Relaxed structures from a DFT study of La on Y's site in YAl3N4 (Cm)

They can include metastable forms and reference structures, such as a clean host or a free molecule. Learned potentials proposed many of the starting structures, and made any amorphous part.

A periodic cell (Al27LaN36Y8, charge -1, net moment 1 μB), relaxed in HSE06:
72
Lattice="0 -9.8123 0 9.1326 0 5.0285 -8.6343 -4.9061 5.0669" pbc="T T T"
N 0.136 -4.915 1.32
N 0.176 -8.132 1.432
N 0.174 -1.695 1.433
Al 1.874 -8.168 2.105
Al 1.833 -4.911 2.066
Al 1.874 -1.647 2.106
Al -1.323 -4.916 2.441
Al -1.321 -8.172 2.469
Al -1.325 -1.656 2.47
N 4.689 -8.167 3.404
N -1.22 -6.539 3.45
N 4.689 -4.91 3.439
N -1.224 -3.292 3.447
N 4.68 -1.659 3.41
N -1.21 -9.821 3.451
N 1.29 -4.908 3.947
N -4.607 -9.811 3.966
N 1.309 -8.178 3.991
N -4.62 -6.554 3.958
N -4.623 -3.26 3.962
N 1.307 -1.635 3.99
Al 6.316 -8.163 4.412
Al 6.306 -1.654 4.417
Al -5.514 -11.44 4.477
Al 0.411 -9.813 4.475
Al -5.516 -8.184 4.474
Al 0.4 -6.544 4.463
Al -5.504 -4.909 4.461
Al 6.311 -4.904 4.455
Al 0.397 -3.272 4.459
Y -2.708 -13.072 5.045
Y 3.238 -8.187 5.039
Y -2.708 -6.561 5.044
Y 3.23 -1.635 5.049
Y -2.692 -9.813 5.06
Y 3.202 -4.91 5.053
N -2.597 -4.911 6.348
N -2.569 -11.444 6.398
N 3.381 -9.814 6.384
N -2.57 -8.185 6.402
N 3.366 -6.56 6.372
N 3.359 -3.264 6.38
N -5.803 -11.44 6.52
N 0.102 -9.813 6.511
N -5.807 -8.19 6.517
N 6.041 -8.18 6.49
N 0.091 -6.542 6.493
N -5.806 -4.909 6.525
N 6.02 -4.908 6.502
N 0.089 -3.273 6.485
N 6.037 -1.64 6.494
Al -0.862 -11.452 7.138
Al 5.085 -9.814 7.124
Al -0.862 -8.177 7.142
Al 5.069 -6.549 7.119
Al -0.893 -4.906 7.092
Al 5.064 -3.27 7.123
Al -4.055 -11.437 7.502
Al 1.889 -9.815 7.486
Al -4.059 -8.197 7.501
Al 1.88 -6.565 7.495
Al -4.036 -4.914 7.505
Al 1.869 -3.263 7.507
N 2.081 -4.921 8.403
N 2.021 -11.427 8.472
N 2.015 -8.204 8.473
N -1.559 -4.913 8.911
N -1.443 -11.425 8.999
N -1.437 -8.192 9.005
La 0.467 -4.911 10.019
Y 0.502 -11.495 10.058
Y 0.507 -8.148 10.076

A periodic cell (Al27LaN36Y8, charge +2), relaxed in DD-RSH-CAM:
72
Lattice="0 -9.8123 0 9.1326 0 5.0285 -8.6343 -4.9061 5.0669" pbc="T T T"
Y 0.107 -2.975 0.171
N 1.14 -1.227 1.032
N 0.026 -7.888 1.336
N 0.175 -4.707 1.368
Al 1.686 -8.126 2.064
Al 1.869 -4.936 2.112
Al 2.29 -1.811 2.282
Al -1.387 -8.058 2.475
Al -1.33 -4.874 2.454
Al -1.604 -11.398 2.583
N -1.2 -9.797 3.362
N -1.203 -3.174 3.392
N 4.641 -1.708 3.406
N 4.718 -8.175 3.464
N -1.288 -6.468 3.513
N 4.761 -4.977 3.477
N 1.217 -8.194 3.92
N 6.91 -0.052 3.857
N -4.599 -9.85 3.992
N -4.73 -6.585 3.963
N 1.268 -4.933 3.966
N -4.671 -3.355 3.986
N 7.298 -3.286 4.026
N 1.374 -1.676 3.956
Al 0.421 -9.853 4.417
Al -5.679 -4.975 4.37
Al 0.426 -3.271 4.443
Al -5.521 -11.502 4.468
Al -5.546 -8.242 4.493
Al 6.26 -8.064 4.55
Al 0.352 -6.553 4.478
Al 6.355 -4.926 4.497
Al 6.283 -1.778 4.501
La 8.96 -9.595 4.973
Y 3.144 -8.202 4.987
Y 3.205 -4.938 5.034
Y -2.733 -3.32 5.04
Y 3.251 -11.446 5.134
Y -2.657 -9.831 5.085
Y -2.822 -6.596 5.087
N -6.421 -5.02 6.257
N -2.469 -4.949 6.332
N -2.58 -11.502 6.377
N 3.341 -9.768 6.407
N -2.498 -8.215 6.435
N 3.34 -6.597 6.353
N 3.373 -3.313 6.372
N -5.842 -11.502 6.536
N 0.1 -9.861 6.486
N 6.012 -8.165 6.534
N 0.137 -6.606 6.505
N 6.027 -4.932 6.528
N 0.105 -3.284 6.465
N 5.998 -1.646 6.495
N -5.659 -8.32 6.579
Al -0.752 -4.96 7.006
Al -0.872 -11.489 7.128
Al 5.011 -6.557 7.138
Al 5.014 -9.752 7.162
Al -0.804 -8.215 7.173
Al 5.024 -3.364 7.155
Al 1.866 -3.283 7.439
Al -4.048 -11.487 7.504
Al 1.853 -9.836 7.501
Al -3.957 -8.304 7.535
Al 1.872 -6.602 7.475
Al -3.336 -4.923 7.903
N 1.894 -4.926 8.34
N 2.012 -11.495 8.453
N 1.922 -8.247 8.555
N -1.392 -11.473 9.023
Y 0.536 -11.191 10.043

A periodic cell (Al27LaN36Y8, charge +1, net moment 1 μB), relaxed in DD-RSH-CAM:
72
Lattice="0 -9.8123 0 9.1326 0 5.0285 -8.6343 -4.9061 5.0669" pbc="T T T"
Y -0.015 -6.545 0.02
Y -0.014 -3.283 0.02
N 0.142 -4.914 1.347
N 0.144 -8.182 1.37
N 0.145 -1.648 1.372
Al 1.86 -8.164 2.103
Al 1.848 -4.911 2.087
Al 1.86 -1.658 2.105
Al -1.345 -8.191 2.463
Al -1.334 -4.912 2.461
Al -1.345 -1.634 2.463
N 4.702 -8.186 3.407
N -1.206 -6.551 3.436
N 4.693 -4.911 3.437
N -1.208 -3.275 3.436
N 4.702 -1.637 3.407
N -1.212 -9.819 3.454
N -4.65 -9.813 3.968
N 1.304 -8.181 3.969
N -4.614 -6.55 3.97
N 1.294 -4.909 3.961
N -4.613 -3.264 3.971
N 1.305 -1.635 3.969
Al 6.311 -8.179 4.434
Al 0.404 -6.547 4.443
Al 0.404 -3.271 4.443
Al 6.311 -1.638 4.434
Al -5.526 -11.448 4.486
Al 0.401 -9.815 4.475
Al -5.526 -8.18 4.486
Al -5.399 -4.907 4.508
Al 6.306 -4.909 4.453
Y -2.685 -13.065 5.048
Y -2.72 -9.816 5.05
Y 3.236 -8.19 5.026
Y -2.685 -6.568 5.047
La -8.503 -4.916 4.989
Y 3.214 -4.91 5.046
Y 3.236 -1.631 5.028
N -2.572 -11.438 6.398
N 3.339 -9.816 6.381
N -2.572 -8.193 6.398
N 3.358 -6.56 6.38
N -2.587 -4.911 6.351
N 3.358 -3.261 6.382
N -5.828 -11.449 6.527
N 0.102 -9.814 6.531
N -5.827 -8.183 6.527
N 6.018 -8.185 6.498
N 0.091 -6.55 6.518
N -5.837 -4.91 6.489
N 6.015 -4.909 6.506
N 0.09 -3.267 6.517
N 6.018 -1.632 6.498
Al -0.882 -11.433 7.149
Al 5.045 -9.814 7.127
Al -0.882 -8.195 7.149
Al 5.072 -6.552 7.124
Al -0.904 -4.908 7.11
Al 5.073 -3.265 7.126
Al 1.85 -12.988 7.414
Al 1.851 -6.645 7.413
Al -4.048 -11.447 7.504
Al 1.871 -9.816 7.498
Al -4.047 -8.188 7.505
Al -4.032 -4.911 7.493
N 2.169 -4.908 8.275
N 1.982 -11.457 8.5
N 1.982 -8.174 8.5
N -1.43 -11.448 9.017
N -1.43 -8.179 9.017
N -1.457 -4.908 8.975

A periodic cell (Al27LaN36Y8), relaxed in DD-RSH-CAM:
72
Lattice="0 -9.8123 0 9.1326 0 5.0285 -8.6343 -4.9061 5.0669" pbc="T T T"
N 0.143 -4.906 1.338
N 0.169 -8.102 1.405
N 0.17 -1.711 1.406
Al 1.875 -8.155 2.107
Al 1.848 -4.904 2.08
Al 1.876 -1.653 2.107
Al -1.325 -8.158 2.476
Al -1.326 -4.908 2.461
Al -1.325 -1.658 2.476
N -1.202 -9.814 3.436
N 4.678 -8.165 3.408
N 4.715 -4.907 3.43
N 4.679 -1.651 3.409
N -1.213 -6.532 3.46
N -1.215 -3.284 3.46
N -4.62 -9.809 3.968
N 1.294 -8.17 3.979
N -4.624 -6.548 3.955
N 1.291 -4.902 3.953
N -4.625 -3.258 3.955
N 1.293 -1.634 3.978
Al 6.286 -8.165 4.422
Al 6.287 -1.641 4.423
Al -5.516 -11.442 4.47
Al 0.406 -9.809 4.47
Al -5.515 -8.178 4.471
Al 0.4 -6.535 4.471
Al -5.5 -4.904 4.454
Al 6.323 -4.903 4.451
Al 0.399 -3.271 4.471
Y -2.715 -13.073 5.048
Y 3.218 -11.436 5.041
La 9.11 -9.814 5.029
Y 3.219 -8.187 5.041
Y -2.714 -6.553 5.047
Y 3.221 -4.907 5.033
Y -8.624 -11.442 5.067
Y -2.694 -9.811 5.051
Y -8.624 -8.182 5.067
N -2.562 -11.442 6.395
N 3.368 -9.812 6.392
N -2.561 -8.183 6.395
N 3.372 -6.55 6.361
N -2.593 -4.907 6.359
N 3.372 -3.263 6.359
N -5.808 -11.434 6.522
N 0.106 -9.81 6.522
N -5.808 -8.187 6.522
N 6.039 -8.176 6.494
N 0.101 -6.534 6.52
N -5.828 -4.904 6.522
N 6.033 -4.905 6.501
N 0.101 -3.273 6.52
N 6.039 -1.634 6.495
Al -0.861 -11.447 7.139
Al 5.073 -9.811 7.125
Al -0.86 -8.173 7.139
Al 5.067 -6.542 7.115
Al -0.896 -4.904 7.108
Al 5.067 -3.268 7.115
Al -4.045 -11.437 7.498
Al 1.888 -9.814 7.497
Al -4.044 -8.19 7.498
Al 1.901 -6.545 7.479
Al -4.04 -4.908 7.504
Al 1.901 -3.271 7.478
N 2.067 -4.908 8.421
N 2.003 -11.454 8.482
N 2.004 -8.174 8.483
N -1.541 -4.902 8.94
N -1.423 -11.45 9.01
N -1.423 -8.167 9.01

A periodic cell (Al27LaN36Y8, charge -1, net moment 1 μB), relaxed in DD-RSH-CAM:
72
Lattice="0 -9.8123 0 9.1326 0 5.0285 -8.6343 -4.9061 5.0669" pbc="T T T"
N 0.139 -4.912 1.339
N 0.167 -8.109 1.412
N 0.168 -1.711 1.41
Al 1.868 -8.161 2.103
Al 1.841 -4.91 2.078
Al 1.869 -1.654 2.103
Al -1.324 -8.164 2.472
Al -1.325 -4.913 2.456
Al -1.326 -1.661 2.471
N -1.202 -9.82 3.436
N 4.684 -8.169 3.405
N 4.709 -4.911 3.432
N 4.681 -1.656 3.408
N -1.214 -6.538 3.457
N -1.216 -3.29 3.455
N -4.615 -9.813 3.968
N 1.303 -8.176 3.982
N -4.622 -6.553 3.955
N 1.294 -4.908 3.954
N -4.623 -3.264 3.957
N 1.302 -1.639 3.981
Al 6.299 -8.169 4.414
Al 6.325 -4.908 4.447
Al 6.296 -1.65 4.416
Al -5.516 -11.446 4.472
Al 0.409 -9.815 4.467
Al -5.516 -8.183 4.47
Al 0.401 -6.543 4.467
Al -5.504 -4.91 4.455
Al 0.4 -3.275 4.465
Y -2.711 -13.073 5.044
Y 3.224 -11.443 5.043
Y -2.689 -9.814 5.048
Y 3.228 -8.19 5.038
Y -2.711 -6.558 5.044
Y 3.217 -4.91 5.037
N -2.569 -11.443 6.394
N 3.367 -9.816 6.39
N -2.569 -8.187 6.397
N 3.37 -6.556 6.362
N -2.599 -4.91 6.353
N 3.368 -3.267 6.366
N -5.807 -11.438 6.522
N 0.101 -9.813 6.51
N -5.809 -8.191 6.52
N 6.037 -8.182 6.493
N 0.093 -6.54 6.505
N -5.824 -4.908 6.523
N 6.028 -4.909 6.5
N 0.091 -3.276 6.503
N 6.036 -1.637 6.495
Al -0.864 -11.449 7.135
Al 5.073 -9.815 7.126
Al -0.864 -8.179 7.137
Al 5.067 -6.547 7.117
Al -0.898 -4.908 7.1
Al 5.066 -3.272 7.119
Al -4.05 -11.439 7.499
Al 1.882 -9.817 7.499
Al -4.053 -8.195 7.499
Al 1.893 -6.554 7.482
Al -4.043 -4.912 7.502
Al 1.889 -3.273 7.486
N 2.069 -4.918 8.414
N 2.012 -11.452 8.476
N 2.01 -8.185 8.476
N -1.543 -4.911 8.928
N -1.429 -11.447 9.002
N -1.427 -8.179 9.005
Y 0.507 -11.452 10.066
Y 0.51 -8.182 10.076
La 0.474 -4.907 10.071

A periodic cell (Al27LaN36Y8, charge +1, net moment 1 μB), relaxed in DD-RSH-CAM:
72
Lattice="0 -9.8123 0 9.1326 0 5.0285 -8.6343 -4.9061 5.0669" pbc="T T T"
N 0.141 -4.905 1.341
N 0.171 -8.134 1.382
N 0.172 -1.677 1.381
Al 1.876 -8.161 2.097
Al 1.848 -4.905 2.08
Al 1.876 -1.648 2.097
Al -1.318 -8.151 2.483
Al -1.33 -4.905 2.459
Al -1.317 -1.659 2.481
N -1.208 -9.811 3.424
N 4.666 -8.156 3.425
N 4.721 -4.905 3.425
N 4.666 -1.656 3.426
N -1.228 -6.53 3.468
N -1.23 -3.279 3.468
N -4.609 -9.811 3.959
N 1.287 -8.172 3.96
N -4.623 -6.537 3.965
N 1.293 -4.903 3.95
N -4.625 -3.272 3.964
N 1.286 -1.635 3.96
Al 6.242 -8.078 4.446
Al 0.405 -6.539 4.449
Al 6.328 -4.905 4.448
Al 0.403 -3.27 4.449
Al 6.243 -1.732 4.445
Al -5.51 -11.443 4.463
Al 0.405 -9.811 4.454
Al -5.508 -8.18 4.464
Al -5.53 -4.906 4.469
Y -2.69 -9.81 5.046
La 8.981 -9.812 5.033
Y 3.224 -4.911 5.03
Y -8.607 -11.442 5.069
Y 3.191 -11.443 5.055
Y -8.607 -8.18 5.068
Y 3.192 -8.179 5.054
Y -2.72 -6.534 5.074
Y -2.721 -3.282 5.074
N -2.563 -11.452 6.388
N 3.374 -9.813 6.384
N -2.562 -8.173 6.389
N 3.376 -6.539 6.375
N 3.375 -3.276 6.372
N -5.811 -11.437 6.517
N 0.106 -9.812 6.51
N -5.812 -8.186 6.518
N 6.053 -8.176 6.464
N 0.125 -6.54 6.503
N -5.811 -4.904 6.527
N -2.551 -4.907 6.461
N 6.037 -4.905 6.497
N 0.126 -3.27 6.503
N 6.053 -1.635 6.466
Al -0.787 -4.905 7.021
Al -0.856 -11.445 7.129
Al 5.078 -9.811 7.115
Al -0.855 -8.178 7.13
Al 5.07 -6.529 7.123
Al 5.069 -3.281 7.122
Al -4.054 -11.429 7.489
Al 1.895 -9.812 7.494
Al -4.054 -8.194 7.487
Al 1.913 -6.544 7.496
Al -4.073 -4.906 7.525
Al 1.914 -3.269 7.495
N 2.007 -11.447 8.479
N 2.009 -8.178 8.48
N 1.998 -4.906 8.476
N -1.606 -4.904 8.841
N -1.409 -11.449 9.007
N -1.408 -8.173 9.007

A periodic cell (Al27LaN36Y8, charge -2), relaxed in DD-RSH-CAM:
72
Lattice="0 -9.8123 0 9.1326 0 5.0285 -8.6343 -4.9061 5.0669" pbc="T T T"
N 0.162 -8.093 1.419
N 0.137 -4.904 1.354
N 0.164 -1.709 1.413
Al 1.869 -8.152 2.109
Al 1.845 -4.904 2.084
Al 1.869 -1.652 2.108
Al -1.334 -8.153 2.482
Al -1.332 -4.908 2.465
Al -1.333 -1.662 2.478
N -1.193 -9.818 3.428
N 4.685 -8.167 3.404
N 4.715 -4.909 3.434
N 4.683 -1.651 3.407
N -1.212 -6.53 3.464
N -1.212 -3.29 3.461
N -4.612 -9.811 3.969
N 1.306 -8.169 3.987
N -4.622 -6.549 3.959
N 1.302 -4.905 3.959
N -4.622 -3.261 3.961
N 1.307 -1.638 3.984
Al 6.299 -8.166 4.418
Al 6.298 -1.647 4.42
Al -5.515 -11.444 4.476
Al 0.415 -9.812 4.469
Al -5.515 -8.181 4.474
Al 0.404 -6.538 4.475
Al -5.507 -4.906 4.457
Al 6.331 -4.906 4.451
Al 0.404 -3.273 4.472
Y -2.705 -13.064 5.046
Y 3.232 -11.437 5.043
Y -2.681 -9.806 5.041
Y 3.235 -8.185 5.04
Y -2.707 -6.553 5.047
Y 3.229 -4.904 5.036
N -2.572 -11.434 6.399
N 3.364 -9.812 6.395
N -2.573 -8.184 6.401
N 3.37 -6.55 6.369
N -2.603 -4.903 6.36
N 3.369 -3.264 6.372
N -5.807 -11.433 6.525
N 0.101 -9.808 6.506
N -5.809 -8.185 6.523
N 6.036 -8.177 6.491
N 0.09 -6.535 6.507
N -5.837 -4.903 6.523
N 6.029 -4.905 6.501
N 0.09 -3.271 6.505
N 6.037 -1.633 6.493
Al -0.863 -11.442 7.135
Al 5.073 -9.811 7.128
Al -0.865 -8.178 7.137
Al 5.07 -6.543 7.122
Al -0.898 -4.905 7.105
Al 5.069 -3.267 7.124
Al -4.053 -11.433 7.503
Al 1.875 -9.813 7.502
Al -4.055 -8.192 7.504
Al 1.886 -6.549 7.482
Al -4.054 -4.907 7.505
Al 1.882 -3.27 7.486
N 2.06 -4.916 8.414
N 2.014 -11.454 8.474
N 2.013 -8.18 8.473
N -1.538 -4.907 8.932
N -1.422 -11.447 9.005
N -1.421 -8.175 9.007
La 0.476 -14.708 10.08
Y 0.516 -11.427 10.063
Y 0.517 -8.189 10.07
